Relaxed structures from a DFT study of an O vacancy in amorphous In-Ga-Zn oxide (In:Ga:Zn = 3:1:1)

They can include metastable forms and reference structures, such as a clean host or a free molecule. Learned potentials proposed many of the starting structures, and made any amorphous part.

A periodic cell (Ga14In42O97Zn14, charge +2), relaxed in r2SCAN:
167
Lattice="13.011 0 0 0 13.011 0 0 0 13.011" pbc="T T T"
Zn 0.962 8.142 0.119
O 5.084 9.743 0.147
O 12.481 9.432 0.445
In 6.355 0.685 0.503
In 1.371 2.864 0.476
O 2.469 4.772 0.803
Ga 3.539 10.66 0.835
In 8.932 11.303 0.8
In 11.192 3.386 0.885
Zn 6.555 8.684 0.887
O 12.929 0.307 1.056
In 7.573 3.531 1.066
O 6.106 5.144 1.203
In 0.239 11.283 1.233
O 5.717 2.419 1.329
In 4.263 3.79 1.27
Zn 10.898 8.726 1.304
O 10.139 1.629 1.521
O 9.468 4.557 1.539
O 8.092 9.587 1.641
O 2.257 11.748 1.593
O 4.922 12.356 1.585
O 10.763 11.405 1.802
O 7.763 12.778 1.752
O 12.96 3.15 1.931
O 1.112 7.562 1.946
O 2.74 2.259 2.052
Zn 11.403 0.345 2.18
O 3.397 9.489 2.466
In 3.225 0.267 2.623
In 2.095 5.921 2.591
O 6.016 7.785 2.621
Ga 5.798 5.976 2.831
Zn 8.853 1.251 2.897
O 4.057 5.178 2.998
O 7.846 3.07 3.127
O 10.455 8.735 3.145
O 0.065 10.495 3.186
In 6.295 12.231 3.289
Ga 4.835 8.998 3.412
In 1.573 9.024 3.452
In 1.124 2.566 3.651
In 8.161 8.872 3.66
In 9.574 4.356 3.773
In 10.929 10.733 3.789
O 11.435 5.33 3.858
O 8.757 6.619 3.933
O 6.108 10.26 3.891
O 1.51 4.551 3.997
O 11.761 12.827 4.041
O 4.729 0.348 4.132
Zn 10.688 7.095 4.089
O 1.694 0.516 4.215
O 7.783 0.333 4.404
O 8.937 10.729 4.418
O 9.911 2.273 4.451
O 6.118 5.335 4.501
O 1.723 7.207 4.598
In 0.534 11.853 4.893
In 4.311 4.344 5.009
In 7.695 2.335 5.131
In 0.137 5.698 5.061
O 4.39 8.527 5.126
O 3.138 2.608 5.319
O 1.517 10.031 5.375
In 11.285 1.181 5.564
O 0.015 2.489 5.554
Ga 4.473 1.282 5.652
O 8.528 4.263 5.745
In 7.604 6.24 5.681
O 11.916 7.396 5.697
O 7.377 8.413 5.658
Ga 8.336 11.94 5.662
O 11.75 10.674 5.831
O 5.718 2.665 5.98
In 5.694 9.858 6.093
In 2.968 7.635 6.324
O 6.604 11.784 6.313
In 1.691 1.362 6.439
In 12.99 9.068 6.446
O 9.852 12.777 6.448
O 3.641 5.572 6.521
O 0.179 12.952 6.794
O 3.525 0.381 6.978
O 10.932 4.775 7.035
O 0.621 5.23 7.025
O 8.115 2.097 7.252
Ga 9.484 3.661 7.284
O 9.024 6.811 7.307
Ga 10.668 11.078 7.298
O 6.55 5.494 7.444
O 8.891 10.653 7.41
O 10.816 2.207 7.471
In 12.525 3.518 7.525
In 11.13 6.725 7.539
O 4.003 10.315 7.55
O 1.342 8.042 7.592
In 8.329 8.739 7.655
In 6.544 3.387 7.892
In 2.418 4.612 7.891
O 11.249 9.092 7.896
O 4.302 7.573 8.047
O 1.512 2.705 8.111
O 6.433 9.494 8.114
Zn 6.809 11.449 8.229
Ga 3.598 11.994 8.228
In 9.457 0.801 8.33
Ga 5.015 5.962 8.436
O 4.49 4.109 8.67
Zn 0.07 12.632 8.744
O 8.578 4.104 8.918
Ga 4.651 9.162 8.92
O 10.989 12.075 8.868
In 7.993 6.048 9.139
O 1.987 12.005 9.192
O 5.19 12.131 9.269
O 7.954 12.616 9.321
O 11.898 6.913 9.525
O 12.389 3.753 9.629
O 2.409 5.774 9.619
In 1.421 7.674 9.631
O 8.709 7.902 9.684
Ga 11.524 8.756 9.678
Zn 6.312 0.615 9.916
O 6.38 2.538 9.866
O 6.084 6.048 9.984
O 2.99 9.006 10.117
O 12.856 0.916 10.178
In 1.397 2.351 10.221
O 9.564 1.68 10.287
O 3.485 1.863 10.259
Ga 4.686 3.22 10.334
O 0.156 9.373 10.287
Zn 11.353 2.323 10.363
In 9.436 11.671 10.462
O 5.431 9.208 10.621
Zn 8.186 3.033 10.839
O 10.402 9.779 10.764
In 1.866 10.706 10.887
In 12.552 5.337 10.986
In 5.662 11.087 11.449
Zn 3.474 0.421 11.529
O 1.19 3.945 11.614
In 8.568 8.707 11.576
O 5.682 0.157 11.694
O 0.944 6.832 11.656
In 2.686 5.502 11.761
Ga 3.996 8.668 11.811
Zn 11.937 10.3 11.821
O 7.852 10.7 11.795
O 4.52 4.188 11.888
O 3.539 11.59 11.919
O 7.917 4.685 11.99
O 0.263 11.671 11.958
In 6.02 5.867 12.071
Ga 12.939 0.508 12.177
O 1.7 1.271 12.169
O 11.672 1.99 12.295
O 4.159 6.916 12.274
O 10.1 12.289 12.289
O 11.132 4.913 12.404
Zn 9.759 1.165 12.543
O 7.965 1.974 12.66
O 7.37 7.373 12.678
O 2.433 9.405 12.709
O 10.095 7.845 12.815
In 9.354 5.945 12.942

A periodic cell (Ga14In42O97Zn14, charge +2), relaxed in HSE06:
167
Lattice="13.011 0 0 0 13.011 0 0 0 13.011" pbc="T T T"
Zn 0.971 8.125 0.121
O 5.074 9.752 0.149
O 12.494 9.429 0.448
In 6.355 0.705 0.513
In 1.398 2.881 0.471
O 2.495 4.777 0.8
Ga 3.518 10.633 0.827
In 8.9 11.293 0.81
In 11.2 3.352 0.871
Zn 6.548 8.679 0.9
O 12.906 0.254 1.037
In 7.573 3.553 1.071
O 6.096 5.154 1.212
In 0.274 11.264 1.221
O 5.726 2.446 1.31
In 4.27 3.798 1.288
Zn 10.896 8.746 1.309
O 10.146 1.615 1.529
O 9.492 4.537 1.538
O 2.276 11.765 1.569
O 4.934 12.412 1.602
O 8.075 9.588 1.673
O 10.724 11.366 1.808
O 7.75 12.778 1.752
O 12.965 3.108 1.9
O 2.743 2.262 2.049
O 1.149 7.558 1.952
Zn 11.389 0.294 2.161
O 3.38 9.512 2.487
In 3.228 0.275 2.623
In 2.104 5.912 2.595
O 5.953 7.788 2.617
Ga 5.776 5.987 2.836
Zn 8.838 1.257 2.89
O 4.05 5.159 3.023
O 7.853 3.081 3.13
O 10.473 8.737 3.159
O 0.078 10.504 3.173
In 6.277 12.249 3.295
Ga 4.821 9.021 3.428
In 1.566 9.018 3.463
In 1.11 2.561 3.638
In 8.18 8.885 3.678
In 9.583 4.335 3.772
In 10.939 10.728 3.794
O 1.44 4.55 3.948
O 11.412 5.325 3.898
O 8.743 6.659 3.937
O 6.086 10.286 3.9
O 11.752 12.817 4.048
O 4.715 0.356 4.143
Zn 10.677 7.095 4.108
O 1.686 0.525 4.2
O 7.768 0.34 4.408
O 8.955 10.726 4.436
O 9.902 2.266 4.456
O 6.118 5.352 4.501
O 1.723 7.203 4.601
In 0.529 11.861 4.891
In 4.346 4.341 5.032
In 7.712 2.338 5.137
In 0.135 5.704 5.062
O 4.37 8.557 5.142
O 3.147 2.628 5.324
O 1.485 10.035 5.365
O 0.009 2.473 5.546
In 11.277 1.18 5.557
Ga 4.468 1.298 5.655
O 8.548 4.272 5.737
In 7.608 6.246 5.672
O 11.925 7.389 5.715
O 7.365 8.419 5.654
Ga 8.338 11.945 5.656
O 11.751 10.67 5.838
O 5.733 2.668 5.983
In 5.694 9.869 6.093
In 2.971 7.617 6.321
O 6.62 11.772 6.317
In 1.69 1.377 6.429
O 3.63 5.564 6.512
In 12.991 9.065 6.451
O 9.846 12.782 6.455
O 0.207 12.95 6.785
O 3.519 0.4 6.976
O 0.63 5.194 6.997
O 10.93 4.782 7.108
O 8.123 2.112 7.253
Ga 9.484 3.664 7.29
O 9.016 6.832 7.297
Ga 10.665 11.084 7.295
O 6.551 5.493 7.434
O 8.903 10.639 7.42
O 10.819 2.207 7.46
In 12.524 3.516 7.531
In 11.114 6.738 7.543
O 1.351 8.036 7.584
In 8.31 8.746 7.647
O 4.015 10.335 7.553
In 6.555 3.394 7.897
In 2.417 4.612 7.886
O 11.271 9.081 7.896
O 1.516 2.711 8.108
O 4.295 7.563 8.056
O 6.426 9.492 8.106
Zn 6.803 11.454 8.233
Ga 3.608 12.012 8.225
In 9.46 0.803 8.335
Ga 5.029 5.963 8.443
O 4.495 4.121 8.666
Zn 0.089 12.637 8.737
O 8.558 4.121 8.908
Ga 4.643 9.166 8.908
O 10.979 12.073 8.868
In 7.993 6.06 9.116
O 1.999 11.997 9.187
O 5.195 12.155 9.261
O 7.977 12.607 9.327
O 11.881 6.902 9.527
O 12.414 3.742 9.637
O 2.382 5.762 9.612
In 1.434 7.669 9.62
O 8.691 7.902 9.675
Ga 11.536 8.746 9.673
Zn 6.334 0.61 9.936
O 6.374 2.538 9.856
O 6.104 6.042 9.98
O 2.98 9.001 10.111
O 12.88 0.918 10.176
In 1.395 2.364 10.222
O 9.562 1.708 10.266
O 3.475 1.884 10.281
Ga 4.687 3.228 10.325
O 0.168 9.354 10.279
Zn 11.364 2.309 10.365
In 9.434 11.636 10.462
O 5.406 9.236 10.61
Zn 8.181 3.044 10.845
O 10.416 9.761 10.766
In 1.877 10.703 10.868
In 12.566 5.33 10.979
Zn 3.462 0.419 11.527
In 5.661 11.082 11.468
O 1.206 3.947 11.618
O 0.949 6.82 11.645
In 8.567 8.681 11.571
O 5.712 0.135 11.712
In 2.695 5.501 11.749
Ga 3.994 8.672 11.797
Zn 11.969 10.275 11.809
O 7.849 10.657 11.793
O 4.53 4.207 11.869
O 3.539 11.585 11.9
O 0.278 11.662 11.935
O 7.928 4.702 12.02
In 6.024 5.875 12.066
Ga 12.952 0.499 12.174
O 1.692 1.283 12.178
O 4.159 6.918 12.237
O 11.66 1.959 12.291
O 10.035 12.278 12.29
O 11.161 4.9 12.408
Zn 9.744 1.154 12.547
O 7.965 1.995 12.675
O 7.341 7.391 12.664
O 2.435 9.4 12.701
O 10.063 7.831 12.843
In 9.392 5.92 12.947

A periodic cell (Ga14In42O97Zn14, charge +2), relaxed in r2SCAN:
167
Lattice="13.011 0 0 0 13.011 0 0 0 13.011" pbc="T T T"
Zn 1.052 8.157 0.078
O 5.116 9.806 0.289
In 1.314 2.923 0.437
In 6.131 0.86 0.5
O 12.553 9.408 0.45
O 2.548 4.693 0.706
In 8.854 11.376 0.778
In 11.114 3.38 0.857
Zn 6.611 8.678 0.934
Ga 3.616 10.835 0.907
O 12.798 0.295 1.017
In 4.316 3.558 1.056
O 6.143 5.089 1.099
In 0.255 11.306 1.206
In 7.559 3.506 1.341
Zn 10.915 8.747 1.282
O 10.039 1.641 1.534
O 9.421 4.591 1.507
O 2.235 11.915 1.487
O 4.855 12.378 1.615
O 8.143 9.576 1.668
O 7.684 12.866 1.746
O 10.71 11.352 1.765
O 5.792 2.375 1.862
O 12.9 3.196 1.887
O 1.294 7.539 1.884
O 2.635 2.226 2.037
Zn 11.288 0.302 2.145
In 2.168 5.827 2.495
O 3.373 9.672 2.51
O 5.885 7.734 2.567
In 3.195 0.302 2.709
Ga 5.745 5.913 2.741
O 4.078 5.041 2.929
Zn 8.83 1.182 2.962
O 10.527 8.7 3.141
O 0.092 10.484 3.145
O 7.955 3.11 3.308
In 6.288 12.243 3.279
In 1.584 9.002 3.429
Ga 4.812 9.025 3.361
In 1.057 2.568 3.6
In 8.237 8.821 3.657
O 6.157 10.223 3.825
In 10.928 10.713 3.757
In 9.668 4.27 3.883
O 1.489 4.545 3.936
O 11.456 5.297 3.876
O 8.778 6.669 4.015
O 11.743 12.786 4.009
Zn 10.714 7.067 4.103
O 4.673 0.225 4.238
O 1.648 0.505 4.25
O 8.936 10.695 4.393
O 7.766 0.275 4.469
O 9.944 2.184 4.516
O 6.112 5.382 4.46
O 1.727 7.188 4.581
In 0.511 11.811 4.88
In 4.364 4.287 4.951
In 0.176 5.673 5.071
O 4.314 8.654 5.117
In 7.73 2.263 5.233
O 3.134 2.596 5.276
O 1.524 10.015 5.36
O 13.001 2.489 5.522
In 11.318 1.096 5.604
Ga 4.468 1.295 5.681
In 7.598 6.167 5.729
O 11.932 7.339 5.728
O 7.382 8.354 5.708
Ga 8.345 11.843 5.701
O 8.555 4.223 5.793
O 11.762 10.629 5.796
O 5.723 2.658 5.971
In 5.836 9.747 5.983
In 2.974 7.535 6.266
O 6.567 11.688 6.317
In 1.66 1.35 6.375
In 0.003 9.023 6.422
O 3.687 5.485 6.531
O 9.862 12.718 6.459
O 0.135 12.949 6.784
O 0.703 5.159 7.012
O 3.529 0.546 7.11
O 10.916 4.775 7.069
O 8.056 2.018 7.323
Ga 9.467 3.643 7.346
O 8.903 10.548 7.263
Ga 10.677 10.994 7.281
O 8.952 6.788 7.391
O 10.793 2.19 7.501
In 12.504 3.516 7.51
O 6.517 5.417 7.506
In 11.046 6.737 7.559
O 1.412 8.061 7.573
In 8.235 8.725 7.734
In 2.464 4.469 7.91
O 4.341 7.599 7.894
O 11.318 9.084 7.889
In 6.459 3.301 7.976
O 1.439 2.631 8.1
O 6.229 9.551 8.137
Zn 6.574 11.536 8.242
In 9.46 0.732 8.33
Ga 4.872 5.858 8.326
O 4.493 3.989 8.746
Zn 0.005 12.627 8.749
Ga 3.561 0.051 8.908
O 8.501 4.08 8.89
O 10.998 11.994 8.85
O 8.034 12.424 9.246
In 7.89 6.023 9.275
Ga 5.09 8.527 9.299
O 1.981 12.151 9.291
O 5.204 12.351 9.397
O 2.618 5.841 9.512
O 11.86 6.904 9.528
O 12.354 3.739 9.629
In 1.65 7.731 9.596
O 8.552 7.959 9.694
Ga 11.696 8.76 9.651
O 5.833 6.632 9.831
O 3.35 1.607 10.035
O 6.353 2.441 9.956
Zn 6.692 0.574 10.131
O 12.68 0.901 10.166
In 1.231 2.324 10.197
O 3.272 8.989 10.162
O 0.348 9.386 10.219
O 9.439 1.672 10.273
Zn 11.218 2.365 10.349
In 9.503 11.602 10.515
Ga 4.664 2.854 10.665
Zn 8.158 3.166 10.79
O 10.55 9.726 10.753
O 5.686 9.142 10.917
In 2.019 10.772 10.899
In 12.552 5.375 10.96
O 7.96 5.113 11.36
O 1.23 3.988 11.514
O 1.024 6.857 11.577
In 8.687 8.636 11.622
In 5.811 11.072 11.58
O 4.592 4.396 11.686
In 2.755 5.523 11.681
Zn 12.085 10.232 11.792
O 8.06 10.569 11.868
O 0.307 11.683 11.934
O 3.718 11.721 11.95
O 6.711 12.842 11.877
Zn 3.251 0.546 11.989
In 6.007 5.999 11.973
Ga 4.062 8.732 11.992
O 1.484 1.327 12.131
Ga 12.736 0.489 12.152
O 11.547 2.023 12.27
O 10.096 12.417 12.289
O 4.512 1.936 12.448
O 11.116 4.904 12.358
O 4.149 6.973 12.406
Zn 9.559 1.242 12.519
O 7.915 2.344 12.656
O 2.465 9.533 12.698
O 7.423 7.348 12.764
O 10.186 7.775 12.819
In 9.313 5.912 12.868

A periodic cell (Ga14In42O97Zn14, charge +2), relaxed in HSE06:
167
Lattice="13.011 0 0 0 13.011 0 0 0 13.011" pbc="T T T"
Zn 1.058 8.153 0.087
O 5.109 9.796 0.299
In 1.338 2.933 0.445
O 12.559 9.418 0.448
In 6.139 0.857 0.513
O 2.584 4.683 0.709
In 11.123 3.358 0.829
In 8.839 11.357 0.791
Ga 3.615 10.827 0.913
O 12.794 0.253 0.994
Zn 6.607 8.647 0.954
In 4.327 3.549 1.09
O 6.134 5.074 1.107
In 0.288 11.294 1.194
In 7.568 3.513 1.347
Zn 10.926 8.736 1.28
O 9.434 4.57 1.477
O 2.248 11.927 1.476
O 10.054 1.637 1.55
O 4.854 12.389 1.625
O 8.12 9.579 1.69
O 10.673 11.356 1.788
O 7.668 12.846 1.753
O 5.813 2.377 1.858
O 12.897 3.149 1.864
O 1.333 7.543 1.895
O 2.64 2.224 2.047
Zn 11.3 0.28 2.138
In 2.185 5.825 2.484
O 3.364 9.699 2.536
O 5.804 7.727 2.553
In 3.188 0.302 2.713
Ga 5.733 5.913 2.738
Zn 8.816 1.153 2.95
O 4.072 5.037 2.957
O 10.573 8.712 3.14
O 0.115 10.501 3.134
O 7.995 3.088 3.303
In 6.269 12.246 3.29
In 1.582 9.01 3.437
Ga 4.799 9.037 3.381
In 1.055 2.576 3.598
In 8.249 8.863 3.676
O 6.15 10.23 3.833
In 10.95 10.712 3.759
In 9.738 4.157 3.894
O 1.412 4.566 3.873
O 11.421 5.294 3.91
O 8.741 6.787 4.009
O 11.756 12.779 4.022
Zn 10.679 7.068 4.108
O 4.662 0.237 4.237
O 1.65 0.518 4.251
O 6.136 5.375 4.444
O 8.965 10.697 4.416
O 7.749 0.27 4.475
O 9.949 2.128 4.537
O 1.713 7.21 4.595
In 0.516 11.821 4.884
In 4.403 4.297 4.969
In 0.172 5.698 5.061
O 4.299 8.686 5.141
In 7.739 2.257 5.232
O 3.141 2.63 5.271
O 1.496 10.024 5.359
O 12.997 2.484 5.514
In 11.335 1.072 5.627
Ga 4.454 1.315 5.671
In 7.627 6.176 5.7
O 11.925 7.338 5.738
O 7.357 8.362 5.741
Ga 8.349 11.842 5.709
O 8.599 4.227 5.763
O 11.764 10.634 5.809
O 5.736 2.654 5.965
In 5.834 9.754 5.99
In 2.961 7.554 6.269
O 6.579 11.672 6.323
In 1.655 1.38 6.371
In 13.005 9.023 6.421
O 3.681 5.512 6.499
O 9.854 12.719 6.479
O 0.146 12.967 6.779
O 0.71 5.133 6.969
O 3.511 0.578 7.098
O 10.915 4.778 7.138
O 8.063 2.04 7.316
Ga 9.465 3.644 7.347
O 8.906 10.536 7.278
Ga 10.673 10.99 7.292
O 8.957 6.806 7.387
O 10.798 2.192 7.498
In 12.507 3.525 7.518
O 6.547 5.419 7.457
In 11.039 6.746 7.563
O 1.403 8.07 7.573
In 8.214 8.726 7.734
In 2.471 4.497 7.893
O 4.298 7.581 7.922
O 11.331 9.086 7.892
In 6.46 3.31 7.975
O 1.451 2.658 8.098
O 6.208 9.545 8.142
Zn 6.57 11.533 8.249
In 9.456 0.74 8.335
Ga 4.921 5.865 8.264
O 4.504 4.036 8.684
Zn 0.017 12.632 8.749
Ga 3.555 0.072 8.893
O 8.471 4.091 8.874
O 10.993 11.995 8.857
In 7.903 6.03 9.262
Ga 5.079 8.521 9.3
O 1.998 12.145 9.286
O 8.043 12.426 9.255
O 5.198 12.388 9.356
O 2.492 5.804 9.529
O 11.846 6.903 9.529
O 12.382 3.737 9.637
In 1.642 7.728 9.593
O 8.545 7.96 9.691
Ga 11.693 8.755 9.651
O 5.859 6.63 9.796
O 6.34 2.438 9.946
O 3.353 1.627 10.036
Zn 6.67 0.558 10.131
O 12.721 0.914 10.166
In 1.244 2.353 10.197
O 3.248 8.982 10.163
O 0.345 9.372 10.222
O 9.447 1.697 10.252
Zn 11.24 2.353 10.349
In 9.491 11.581 10.516
Ga 4.677 2.827 10.707
Zn 8.151 3.163 10.789
O 10.553 9.724 10.758
O 5.647 9.154 10.915
In 2.037 10.768 10.887
In 12.57 5.376 10.953
O 7.972 5.12 11.355
O 1.229 3.984 11.542
O 4.594 4.402 11.649
O 1.02 6.85 11.593
In 8.676 8.617 11.62
In 5.817 11.049 11.634
In 2.751 5.513 11.671
Zn 12.11 10.229 11.778
In 6.006 5.995 11.945
O 8.048 10.54 11.874
O 0.331 11.682 11.913
O 3.723 11.713 11.941
O 6.67 12.835 11.883
Zn 3.254 0.54 12.001
Ga 4.05 8.729 11.99
Ga 12.774 0.491 12.144
O 1.498 1.346 12.139
O 11.537 1.99 12.266
O 11.139 4.896 12.349
O 10.029 12.396 12.292
O 4.149 6.962 12.358
Zn 9.558 1.231 12.529
O 4.516 1.938 12.469
O 7.916 2.345 12.67
O 7.4 7.343 12.745
O 2.471 9.536 12.701
O 10.151 7.763 12.833
In 9.333 5.889 12.85

A periodic cell (Ga14In42O97Zn14), relaxed in r2SCAN:
167
Lattice="13.011 0 0 0 13.011 0 0 0 13.011" pbc="T T T"
Zn 1.032 8.203 0.097
O 5.097 9.777 0.17
O 12.531 9.462 0.447
In 6.148 0.847 0.474
In 1.085 3.048 0.642
In 11.331 3.423 0.847
O 2.56 4.689 0.771
Ga 3.606 10.796 0.848
In 8.827 11.344 0.793
Zn 6.564 8.69 0.901
In 4.289 3.493 0.979
O 12.819 0.35 1.082
O 6.127 5.087 1.095
In 0.221 11.341 1.232
In 7.556 3.506 1.34
Zn 10.95 8.719 1.29
O 9.459 4.548 1.516
O 2.223 11.841 1.52
O 10.113 1.718 1.585
O 4.872 12.325 1.591
O 8.047 9.62 1.711
O 7.691 12.873 1.739
O 10.689 11.419 1.807
O 5.783 2.38 1.859
O 1.262 7.551 1.886
O 2.591 2.206 2.11
Zn 11.296 0.333 2.2
In 2.209 5.876 2.538
O 5.864 7.734 2.546
O 3.396 9.633 2.492
In 3.212 0.244 2.652
Ga 5.725 5.912 2.723
Zn 8.842 1.157 2.934
O 4.061 5.067 3.053
O 10.563 8.737 3.123
O 0.1 10.487 3.159
O 7.98 3.036 3.292
In 6.308 12.227 3.265
In 1.595 8.992 3.417
Ga 4.815 9.008 3.399
O 1.098 4.489 3.582
In 8.126 8.89 3.717
In 9.716 4.17 3.815
In 10.941 10.717 3.772
In 1.499 2.54 3.942
O 11.388 5.337 3.852
O 6.113 10.243 3.898
O 8.727 6.818 3.985
O 11.807 12.785 4.042
Zn 10.65 7.102 4.088
O 4.723 0.288 4.16
O 1.808 0.415 4.373
O 6.256 5.313 4.371
O 8.95 10.713 4.412
O 7.793 0.273 4.453
O 9.997 2.151 4.529
O 1.749 7.11 4.53
In 0.553 11.793 4.898
In 4.551 4.312 5.042
In 0.134 5.677 5.008
O 4.32 8.564 5.112
In 7.758 2.251 5.233
O 3.164 2.643 5.341
O 1.522 9.959 5.349
In 11.377 1.086 5.631
O 0.112 2.405 5.614
Ga 4.479 1.255 5.654
O 8.616 4.235 5.733
In 7.631 6.21 5.693
O 11.923 7.358 5.692
O 7.28 8.395 5.734
Ga 8.343 11.852 5.719
O 11.764 10.642 5.819
O 5.734 2.628 5.983
In 5.65 9.841 6.125
In 2.96 7.538 6.288
O 6.589 11.752 6.342
In 12.991 9.033 6.433
O 3.679 5.518 6.462
O 9.873 12.733 6.472
In 1.7 1.238 6.627
O 0.137 12.878 6.84
O 0.764 5.127 6.893
O 3.588 0.406 7.045
O 10.978 4.786 7.057
O 8.078 2.055 7.309
Ga 9.511 3.667 7.298
O 8.911 10.555 7.293
Ga 10.675 11.026 7.306
O 6.525 5.41 7.375
O 8.991 6.769 7.354
O 10.831 2.208 7.482
In 12.568 3.53 7.521
In 11.078 6.752 7.54
O 1.35 8.008 7.556
O 4.037 10.389 7.627
In 8.259 8.687 7.705
In 2.53 4.538 7.914
O 11.274 9.083 7.887
In 6.491 3.351 7.996
O 4.285 7.569 8.005
O 1.488 2.696 8.134
O 6.413 9.501 8.173
In 9.476 0.773 8.333
Zn 6.734 11.453 8.262
Ga 5.058 5.958 8.406
Ga 3.658 12.057 8.356
O 4.529 4.12 8.744
Zn 0.008 12.588 8.824
O 8.548 4.078 8.857
Ga 4.633 9.136 8.942
O 10.993 12.013 8.886
O 1.979 12.024 9.191
O 8.032 12.511 9.251
In 8.059 5.998 9.358
O 5.236 12.209 9.392
O 11.939 6.939 9.498
O 12.365 3.756 9.624
O 2.334 5.787 9.581
In 1.436 7.71 9.609
O 8.84 7.897 9.693
Ga 11.554 8.778 9.672
O 6.083 6.355 9.902
O 6.35 2.478 9.958
Zn 6.529 0.577 10.073
O 3.292 1.82 10.134
O 2.991 9.043 10.12
O 12.787 0.938 10.179
O 0.194 9.434 10.241
O 9.47 1.694 10.255
In 1.287 2.435 10.271
Zn 11.26 2.356 10.342
O 5.414 9.237 10.646
In 9.411 11.65 10.551
Ga 4.646 2.916 10.67
Zn 8.179 3.115 10.832
O 10.482 9.791 10.798
In 1.945 10.803 10.92
In 12.552 5.386 10.969
O 8.027 5.03 11.449
In 5.741 11.08 11.491
O 1.143 4.066 11.619
O 0.96 6.908 11.644
In 8.691 8.623 11.612
In 2.692 5.538 11.723
Zn 3.242 0.629 11.799
O 4.545 4.4 11.76
Ga 3.999 8.727 11.841
Zn 12.05 10.294 11.788
O 7.974 10.525 11.847
O 6.683 12.832 11.821
O 3.648 11.767 11.942
In 6.009 5.963 11.976
O 0.283 11.744 11.967
Ga 12.818 0.573 12.196
O 11.479 1.95 12.249
O 1.493 1.456 12.263
O 11.056 4.881 12.273
O 4.129 6.987 12.314
O 10 12.398 12.341
O 4.575 1.908 12.466
Zn 9.595 1.259 12.606
O 7.904 2.283 12.697
O 7.395 7.368 12.73
O 2.456 9.539 12.694
O 10.173 7.769 12.849
In 9.329 5.89 12.905
